Relaxed point defects in CuHgHfLiO4 (P2/m)

Each is one defect in a periodic cell, named by the atoms that it adds and removes. Nearby atoms may have rearranged, and its site needn't be the most stable one. Unless it was free, the lattice is the bulk crystal's, which may come from another functional.

Ni in place of one Cu atom (Cu7Hf8Hg8Li8NiO32, charge +1, atomic moments summing to 2 μB), loosely relaxed in r2SCAN:
64
Lattice="-3.9196 6.4331 -5.9866 -3.9196 -6.4331 -5.9866 -11.0056 0 -0.2264" pbc="T T T"
O -13.361 0 -10.257
O -15.901 -1.614 -10.158
O -7.905 -0.001 -10.231
O -15.901 1.615 -10.159
O -10.408 -1.595 -10.054
O -10.408 1.597 -10.054
Li -16.839 0 -9.178
Hf -14.128 -1.6 -9.131
Li -11.388 0 -9.095
Hf -14.129 1.599 -9.131
Hf -8.666 -1.646 -8.995
Hf -8.667 1.646 -8.994
O -12.349 -1.613 -8.123
O -12.35 1.611 -8.125
O -14.889 -3.23 -8.037
O -6.862 -1.587 -8.05
O -14.905 0 -8.036
O -6.862 1.585 -8.049
O -14.89 3.228 -8.038
O -9.416 -3.227 -7.924
O -9.401 -0.001 -7.93
O -9.416 3.227 -7.923
Hg -12.132 -4.804 -6.157
Hg -12.132 4.805 -6.155
Cu -9.422 -3.215 -6.102
Hg -12.171 -1.592 -6.139
Hg -6.672 -1.592 -6.061
Cu -9.423 -0.002 -6.1
Hg -12.175 1.592 -6.14
Hg -6.674 1.592 -6.061
Cu -9.422 3.217 -6.101
Cu -9.423 6.432 -6.099
Hg -6.715 -4.805 -6.044
Cu -3.92 -3.218 -5.987
Cu -3.92 0.001 -5.988
Cu -3.92 3.215 -5.987
Hg -6.716 4.804 -6.044
O -9.429 -3.227 -4.279
O -9.446 -0.001 -4.27
O -9.429 3.228 -4.279
O -3.956 -3.229 -4.161
O -11.985 -1.587 -4.151
O -3.943 0.001 -4.167
O -11.984 1.588 -4.152
O -3.958 3.229 -4.162
O -6.496 -1.612 -4.076
O -6.497 1.613 -4.076
Hf -10.18 -1.649 -3.207
Hf -10.179 1.647 -3.207
Li -7.463 -3.217 -3.107
Hf -4.716 -1.597 -3.071
Li -7.458 -0.001 -3.105
Hf -4.718 1.597 -3.07
Li -7.463 3.216 -3.106
Li -1.961 -3.217 -2.993
Li -1.997 0 -3.012
Li -1.961 3.217 -2.994
O -8.44 -1.597 -2.146
O -8.439 1.594 -2.147
O -2.945 -1.616 -2.041
O -10.946 0 -1.976
O -2.944 1.614 -2.041
O -5.484 0 -1.942
Ni -0.003 0.002 -0.003

Ni in place of one Cu atom (Cu7Hf8Hg8Li8NiO32, charge +3, atomic moments summing to 3.9 μB), loosely relaxed in r2SCAN:
64
Lattice="-3.9196 6.4331 -5.9866 -3.9196 -6.4331 -5.9866 -11.0056 0 -0.2264" pbc="T T T"
O -13.358 0.001 -10.267
O -15.891 -1.618 -10.162
O -7.923 0 -10.242
O -15.891 1.623 -10.162
O -10.404 -1.596 -10.063
O -10.404 1.599 -10.063
Hf -14.124 -1.607 -9.138
Li -16.82 -0.001 -9.141
Li -11.381 0 -9.11
Hf -14.123 1.607 -9.138
Hf -8.668 -1.643 -9.004
Hf -8.668 1.643 -9.003
O -12.357 -1.614 -8.117
O -12.356 1.61 -8.117
O -14.886 -3.223 -8.025
O -6.868 -1.584 -8.046
O -14.911 0 -8.03
O -6.868 1.578 -8.046
O -14.887 3.221 -8.025
O -9.421 -3.222 -7.915
O -9.407 -0.001 -7.921
O -9.421 3.221 -7.915
Hg -12.153 -4.808 -6.151
Hg -12.154 4.808 -6.152
Cu -9.423 -3.217 -6.101
Hg -12.163 -1.597 -6.139
Hg -6.683 -1.599 -6.061
Cu -9.423 -0.001 -6.1
Hg -12.164 1.599 -6.139
Hg -6.683 1.597 -6.061
Cu -9.422 3.217 -6.101
Hg -6.693 -4.809 -6.049
Cu -3.92 -3.196 -5.987
Cu -3.921 0 -5.988
Cu -3.921 3.197 -5.987
Hg -6.693 4.806 -6.049
O -9.425 -3.221 -4.287
O -9.439 0 -4.279
O -9.424 3.221 -4.287
O -3.96 -3.222 -4.175
O -11.978 -1.579 -4.155
O -3.936 0.001 -4.174
O -11.978 1.585 -4.155
O -3.96 3.223 -4.175
O -6.49 -1.611 -4.083
O -6.49 1.614 -4.083
Hf -10.177 -1.645 -3.197
Hf -10.177 1.644 -3.198
Li -7.462 -3.217 -3.107
Hf -4.722 -1.605 -3.063
Li -7.464 -0.001 -3.09
Li -2.021 0.001 -3.055
Hf -4.722 1.605 -3.063
Li -7.463 3.217 -3.107
Li -1.959 -3.217 -2.993
Li -1.961 3.216 -2.994
O -8.443 -1.6 -2.137
O -8.443 1.595 -2.137
O -2.955 -1.623 -2.039
O -10.924 -0.002 -1.961
O -2.956 1.616 -2.039
O -5.488 -0.001 -1.933
Cu -5.503 0 -0.113
Ni -0.001 -0.002 -0.002

Ni in place of one Cu atom (Cu7Hf8Hg8Li8NiO32, charge -3), loosely relaxed in r2SCAN:
64
Lattice="-3.9196 6.4331 -5.9866 -3.9196 -6.4331 -5.9866 -11.0056 0 -0.2264" pbc="T T T"
O -13.359 -0.006 -10.261
O -15.972 -1.553 -10.153
O -7.913 0.058 -10.118
O -15.814 1.733 -10.103
O -10.477 1.58 -10.007
O -10.496 -1.686 -9.875
Hf -14.172 -1.604 -9.196
Hf -8.695 -1.621 -9.163
Hf -14.128 1.619 -9.163
Li -11.4 -0.082 -9.088
Hf -8.705 1.6 -9.005
Li -5.875 0.053 -8.93
O -14.998 -3.165 -8.076
O -12.463 -1.628 -8.093
O -12.331 1.578 -8.105
O -6.895 -1.577 -8.047
O -14.926 0.01 -8.039
O -6.887 1.646 -8.039
O -14.782 3.244 -8.015
O -9.306 -3.243 -7.895
O -9.407 -0.017 -7.91
O -9.499 3.222 -7.937
Ni -14.925 -6.429 -6.216
Cu -14.817 3.263 -6.185
Hg -12.229 4.946 -6.174
Hg -5.926 4.967 -6.174
Cu -9.324 -3.234 -6.083
Hg -12.195 -1.701 -6.136
Hg -6.711 -1.602 -6.072
Cu -9.423 0.002 -6.1
Hg -12.134 1.603 -6.127
Hg -6.651 1.701 -6.066
Cu -9.519 3.23 -6.117
Hg -12.933 -4.97 -6.025
Hg -6.618 -4.95 -6.029
Cu -4.034 -3.262 -6.017
Cu -3.922 0.001 -5.988
O -9.344 -3.223 -4.263
O -9.44 0.017 -4.29
O -9.538 3.24 -4.304
O -4.068 -3.245 -4.188
O -11.957 -1.648 -4.164
O -3.922 -0.01 -4.164
O -11.949 1.577 -4.152
O -6.516 -1.578 -4.094
O -6.384 1.63 -4.108
O -3.849 3.167 -4.125
Li -12.959 -0.056 -3.261
Li -12.963 -3.216 -3.219
Hf -10.14 -1.6 -3.196
Li -7.463 -3.217 -3.108
Li -7.446 0.083 -3.111
Li -7.464 3.214 -3.109
Hf -4.716 -1.618 -3.037
Hf -10.151 1.621 -3.033
Hf -4.672 1.602 -3.007
Li -1.959 3.215 -2.993
O -8.351 1.684 -2.323
O -8.372 -1.58 -2.192
O -3.028 -1.732 -2.103
O -10.94 -0.059 -2.086
O -2.873 1.553 -2.049
O -5.485 0.006 -1.938
Cu -5.502 0 -0.113

Ni in place of one Cu atom (Cu7Hf8Hg8Li8NiO32, atomic moments summing to 1 μB), loosely relaxed in r2SCAN:
64
Lattice="-3.9196 6.4331 -5.9866 -3.9196 -6.4331 -5.9866 -11.0056 0 -0.2264" pbc="T T T"
O -13.363 0 -10.262
O -15.912 -1.61 -10.158
O -7.898 0.002 -10.174
O -15.912 1.611 -10.158
O -10.419 -1.607 -10.044
O -10.417 1.608 -10.045
Li -16.85 0 -9.17
Hf -14.134 1.606 -9.15
Hf -14.133 -1.607 -9.15
Li -11.386 0 -9.1
Hf -8.64 -1.62 -9.038
Hf -8.638 1.62 -9.036
O -12.357 -1.61 -8.135
O -12.357 1.608 -8.135
O -14.899 -3.216 -8.044
O -6.855 -1.597 -8.034
O -14.907 0 -8.038
O -6.854 1.596 -8.032
O -14.898 3.214 -8.044
O -9.406 -3.216 -7.923
O -9.399 0 -7.93
O -9.405 3.215 -7.923
Hg -12.193 -4.828 -6.153
Cu -14.925 -3.25 -6.216
Hg -12.174 -1.608 -6.151
Hg -12.174 1.606 -6.151
Cu -14.925 3.247 -6.216
Hg -12.184 4.824 -6.154
Cu -9.425 -3.216 -6.098
Hg -6.673 -1.607 -6.05
Cu -9.422 -0.001 -6.103
Cu -9.422 3.217 -6.098
Hg -6.663 -4.823 -6.047
Cu -3.921 0.001 -5.985
Hg -6.672 1.608 -6.049
Hg -6.654 4.826 -6.047
O -9.443 -3.215 -4.272
O -9.445 -0.001 -4.276
O -9.443 3.216 -4.273
O -3.945 -3.216 -4.162
O -11.992 -1.596 -4.168
O -3.944 0.001 -4.159
O -11.991 1.597 -4.167
O -3.944 3.215 -4.162
O -6.49 -1.61 -4.066
O -6.489 1.611 -4.065
Hf -10.208 -1.613 -3.165
Hf -10.206 1.612 -3.164
Li -7.463 -3.217 -3.106
Hf -4.711 -1.614 -3.052
Li -7.459 -0.001 -3.102
Hf -4.712 1.614 -3.051
Li -7.463 3.216 -3.106
Li -1.96 -3.217 -2.994
Li -1.988 0 -3.022
Li -1.96 3.217 -2.995
O -8.43 -1.607 -2.155
O -8.428 1.605 -2.156
O -2.934 -1.612 -2.043
O -10.954 -0.002 -2.025
O -2.933 1.61 -2.042
O -5.48 -0.001 -1.944
Cu -5.502 -0.001 -0.116
Ni -0.003 0 0.001

Ni in place of one Cu atom (Cu7Hf8Hg8Li8NiO32, charge +2, atomic moments summing to 3 μB), loosely relaxed in r2SCAN:
64
Lattice="-3.9196 6.4331 -5.9866 -3.9196 -6.4331 -5.9866 -11.0056 0 -0.2264" pbc="T T T"
O -13.361 0 -10.263
O -15.894 -1.615 -10.162
O -7.915 -0.001 -10.231
O -15.894 1.616 -10.163
O -10.409 -1.598 -10.057
O -10.407 1.6 -10.058
Li -16.831 -0.001 -9.165
Hf -14.129 -1.602 -9.13
Li -11.388 0 -9.1
Hf -14.128 1.602 -9.131
Hf -8.666 -1.638 -9.006
Hf -8.663 1.638 -9.009
O -12.355 -1.612 -8.119
O -12.355 1.609 -8.121
O -14.889 -3.227 -8.034
O -6.865 -1.587 -8.046
O -14.91 0 -8.033
O -6.864 1.584 -8.048
O -14.891 3.223 -8.034
O -9.419 -3.224 -7.921
O -9.408 0.001 -7.924
O -9.417 3.22 -7.919
Hg -12.149 -4.81 -6.156
Hg -12.149 4.81 -6.154
Cu -9.421 -3.212 -6.101
Hg -12.176 -1.596 -6.137
Hg -6.67 -1.598 -6.062
Cu -9.423 -0.001 -6.1
Hg -12.176 1.598 -6.139
Hg -6.67 1.595 -6.063
Cu -9.425 3.213 -6.1
Hg -6.697 -4.81 -6.046
Cu -3.92 -3.211 -5.988
Cu -3.921 0.001 -5.988
Cu -3.92 3.209 -5.987
Hg -6.698 4.809 -6.044
O -9.429 -3.22 -4.282
O -9.438 -0.002 -4.277
O -9.427 3.223 -4.281
O -3.955 -3.224 -4.167
O -11.982 -1.585 -4.152
O -3.937 0.001 -4.169
O -11.981 1.587 -4.154
O -3.957 3.226 -4.167
O -6.491 -1.61 -4.08
O -6.491 1.612 -4.081
Hf -10.182 -1.639 -3.191
Hf -10.18 1.638 -3.196
Li -7.463 -3.217 -3.107
Hf -4.717 -1.601 -3.071
Li -7.457 -0.001 -3.1
Hf -4.717 1.601 -3.071
Li -7.463 3.216 -3.107
Li -1.961 -3.217 -2.994
Li -2.009 0.001 -3.029
Li -1.96 3.216 -2.994
O -8.439 -1.599 -2.142
O -8.438 1.597 -2.144
O -2.952 -1.616 -2.037
O -10.935 0.001 -1.972
O -2.952 1.614 -2.038
O -5.485 0 -1.937
Cu -5.503 -0.001 -0.113
Ni -0.002 0.001 -0.002

Ni in place of one Cu atom (Cu15Hf16Hg16Li16NiO64, charge -1), relaxed in r2SCAN:
128
Lattice="0 -12.8663 0 9.4224 -6.4331 6.0998 -3.1663 -6.4331 11.7467" pbc="T T T"
Ni 0.001 -12.854 0
Cu 0.001 -9.747 0.001
Cu 0 -6.432 0.001
Cu -0.001 -3.132 -0.001
O -0.01 -12.866 1.847
O -0.012 -9.635 1.834
O -0.021 -6.432 1.825
O -0.013 -3.228 1.832
O 2.943 -8.042 2.047
O 2.943 -4.823 2.047
O 2.916 -14.474 2.055
O 2.913 -11.257 2.058
Hf -0.78 -11.265 2.912
Hf -0.79 -8.042 2.939
Hf -0.79 -4.823 2.937
Hf -0.78 -1.599 2.914
Hf 4.692 -14.474 3.04
Li 1.953 -12.866 3.009
Hf 4.691 -11.258 3.037
Li 1.962 -9.644 3.003
Li 1.97 -6.433 2.991
Li 1.962 -3.22 3.001
Hf 4.73 -8.041 3.063
O 0.996 -8.032 3.948
O 0.996 -4.832 3.947
O 0.99 -14.482 3.962
O 0.989 -11.251 3.963
O 3.949 -16.087 4.164
O 3.941 -12.867 4.165
O 3.948 -9.647 4.165
O 3.956 -6.432 4.166
Hg 1.159 -14.479 5.943
Cu -1.579 -12.866 5.873
Hg 1.159 -11.252 5.943
Cu -1.583 -9.649 5.874
Hg 1.167 -8.038 5.932
Hg 1.167 -4.827 5.931
Cu -1.583 -3.217 5.874
Hg 6.827 -17.738 6.029
Cu 3.926 -16.091 5.988
Hg 6.665 -14.488 6.036
Cu 3.916 -12.866 5.987
Hg 6.666 -11.243 6.035
Cu 3.928 -9.641 5.988
Hg 6.823 -7.994 6.028
Cu 3.934 -6.432 5.99
O -1.615 -16.077 7.698
O -1.604 -12.866 7.698
O -1.615 -9.655 7.697
O -1.618 -6.432 7.694
O 3.891 -16.081 7.812
O 3.891 -12.865 7.81
O 3.891 -9.649 7.813
O 3.893 -6.432 7.814
O 1.346 -17.69 7.916
O 1.341 -14.474 7.927
O 1.342 -11.257 7.927
O 1.346 -8.04 7.917
O 6.851 -17.683 8.042
O 6.856 -14.475 8.019
O 6.856 -11.257 8.019
O 6.852 -8.047 8.04
Hf 3.128 -17.692 8.924
Li 0.37 -16.085 8.876
Hf 3.128 -14.476 8.924
Li 0.372 -12.866 8.879
Hf 3.128 -11.256 8.924
Li 0.371 -9.647 8.876
Hf 3.128 -8.04 8.924
Li 0.367 -6.432 8.872
Li 5.888 -19.299 8.976
Li 5.885 -16.085 8.972
Li 5.884 -12.866 8.968
Li 5.886 -9.647 8.972
O -0.595 -17.684 9.807
O -0.6 -14.475 9.828
O -0.599 -11.257 9.828
O -0.596 -8.048 9.807
O 4.909 -17.692 9.931
O 4.914 -14.475 9.921
O 4.914 -11.258 9.921
O 4.91 -8.041 9.931
O 2.363 -19.3 10.033
O 2.365 -16.082 10.035
O 2.365 -12.866 10.037
O 2.365 -9.651 10.035
O 7.861 -12.866 10.149
O 7.874 -19.299 10.152
O 7.871 -16.077 10.15
O 7.871 -9.656 10.15
Hg -0.581 -17.743 11.822
Hg -0.41 -14.491 11.812
Hg -0.408 -11.244 11.812
Hg -0.568 -7.994 11.819
Hg 5.089 -20.904 11.916
Cu 2.322 -19.299 11.857
Hg 5.089 -17.694 11.916
Cu 2.328 -16.091 11.859
Hg 5.096 -14.48 11.905
Cu 2.34 -12.866 11.861
Hg 5.097 -11.253 11.905
Cu 2.33 -9.641 11.86
Cu 7.836 -12.865 11.973
O 2.3 -19.3 13.682
O 2.309 -16.084 13.683
O 2.315 -12.866 13.682
O 2.309 -9.645 13.683
O 5.26 -20.899 13.9
O 5.261 -17.699 13.9
O 5.266 -14.482 13.885
O 5.267 -11.25 13.886
Li 4.295 -22.511 14.846
Li 4.294 -16.088 14.846
Li 4.31 -12.866 14.846
Hf 1.566 -11.258 14.807
Hf 7.036 -24.133 14.936
Hf 7.046 -20.908 14.909
Li 4.286 -19.299 14.856
Hf 7.046 -17.691 14.909
Hf 7.036 -14.465 14.932
O 3.315 -20.909 15.8
O 3.312 -17.691 15.8
O 3.342 -14.476 15.792
O 3.341 -11.258 15.793
O 6.268 -22.503 16.014
O 6.277 -19.299 16.023
O 6.269 -16.096 16.013
O 6.261 -12.868 15.998

Ni in place of one Cu atom (Cu15Hf16Hg16Li16NiO64, charge -2, atomic moments summing to 0.8 μB), loosely relaxed in r2SCAN:
128
Lattice="0 -12.8663 0 9.4224 -6.4331 6.0998 -3.1663 -6.4331 11.7467" pbc="T T T"
O -0.113 -12.867 1.838
O -0.074 -9.646 1.831
O -0.028 -6.441 1.829
O -0.018 -3.218 1.837
O 2.94 -8.054 2.044
O 2.93 -4.824 2.043
O 2.913 -14.475 2.054
O 2.964 -11.223 2.107
Hf 4.695 -14.47 3.044
Li 1.976 -12.84 3.021
Li 2 -9.671 3.005
Li 1.968 -6.446 2.979
Li 1.949 -3.21 2.991
Hf 4.739 -8.049 3.069
O 0.984 -8.045 3.941
O 0.996 -4.838 3.928
O 0.966 -14.467 3.957
O 0.948 -11.255 3.955
O 3.939 -16.088 4.161
O 3.953 -12.88 4.174
O 3.958 -9.637 4.176
O 3.953 -6.429 4.163
Hg 1.144 -14.477 5.937
Hg 1.142 -11.259 5.935
Hg 1.162 -8.04 5.925
Hg 1.186 -4.827 5.906
Hg 6.793 -17.748 6.03
Cu 3.927 -16.089 5.985
Hg 6.663 -14.485 6.037
Cu 3.921 -12.87 5.989
Hg 6.66 -11.224 6.036
Cu 3.927 -9.638 5.991
Hg 6.99 -7.936 6.016
Cu 3.937 -6.435 5.988
Cu 9.376 -16.127 6.093
Cu 9.415 -12.876 6.104
Cu 9.415 -9.558 6.103
Ni 9.313 -6.461 6.079
O -1.648 -16.062 7.686
O -1.612 -12.863 7.71
O -1.61 -9.671 7.698
O -1.634 -6.446 7.68
O 3.891 -16.081 7.81
O 3.878 -12.862 7.811
O 3.871 -9.652 7.813
O 3.894 -6.435 7.814
O 1.378 -17.687 7.883
O 1.329 -14.477 7.923
O 1.331 -11.262 7.919
O 1.336 -8.035 7.909
O 6.84 -14.461 8.023
O 6.854 -11.258 8.021
O 6.805 -17.673 8.053
O 6.812 -8.081 8.087
Hf -2.344 -17.699 8.881
Hf 3.122 -17.692 8.932
Li 0.349 -16.111 8.878
Hf 3.115 -14.48 8.915
Li 0.358 -12.875 8.879
Hf 3.115 -11.256 8.926
Li 0.361 -9.648 8.872
Hf 3.116 -8.038 8.917
Li 0.354 -6.39 8.884
Li 5.86 -19.317 8.966
Hf 8.589 -17.7 9.032
Li 5.865 -16.075 8.97
Hf 8.618 -14.484 9.039
Li 5.872 -12.859 8.967
Hf 8.626 -11.252 9.03
Li 5.866 -9.65 8.971
Hf 8.597 -8.04 9.022
O -0.56 -17.661 9.692
O -0.616 -14.487 9.825
O -0.601 -11.266 9.825
O -0.602 -8.048 9.797
O 4.902 -17.692 9.941
O 4.904 -14.466 9.91
O 4.901 -11.259 9.915
O 4.884 -8.051 9.941
O 2.361 -19.301 10.033
O 2.373 -16.079 10.037
O 2.349 -12.87 10.03
O 2.344 -9.65 10.03
O 7.857 -12.862 10.142
O 7.84 -19.3 10.17
O 7.833 -16.069 10.158
O 7.864 -9.675 10.158
Hg -0.412 -14.565 11.809
Hg -0.417 -11.256 11.808
Hg -0.499 -7.974 11.806
Hg 5.061 -20.901 11.924
Cu 2.316 -19.304 11.859
Hg -1.133 -17.894 11.894
Hg 5.073 -17.695 11.925
Cu 2.33 -16.084 11.86
Hg 5.083 -14.485 11.894
Cu 2.323 -12.868 11.854
Hg 5.105 -11.252 11.903
Cu 2.314 -9.64 11.855
Cu 7.822 -19.299 11.987
Cu 7.823 -16.087 11.978
Cu 7.822 -12.866 11.965
Cu 7.817 -9.656 11.974
O 2.31 -19.31 13.683
O 2.326 -16.08 13.68
O 2.305 -12.858 13.674
O 2.301 -9.646 13.678
O 5.242 -20.879 13.904
O 5.254 -17.696 13.907
O 5.264 -14.507 13.871
O 5.291 -11.251 13.874
Li 4.302 -22.519 14.835
Hf 1.513 -17.685 14.759
Li 4.273 -16.088 14.836
Li 4.316 -12.867 14.815
Hf 1.558 -11.259 14.8
Hf 7.034 -20.918 14.906
Li 4.274 -19.294 14.866
Hf 7.033 -17.689 14.924
Hf 7.039 -14.465 14.904
O 3.319 -20.919 15.801
O 3.321 -17.69 15.807
O 3.332 -14.49 15.767
O 3.334 -11.245 15.782
O 6.23 -22.491 16.004
O 6.27 -19.299 16.028
O 6.28 -16.087 16.019
O 6.227 -12.901 15.977
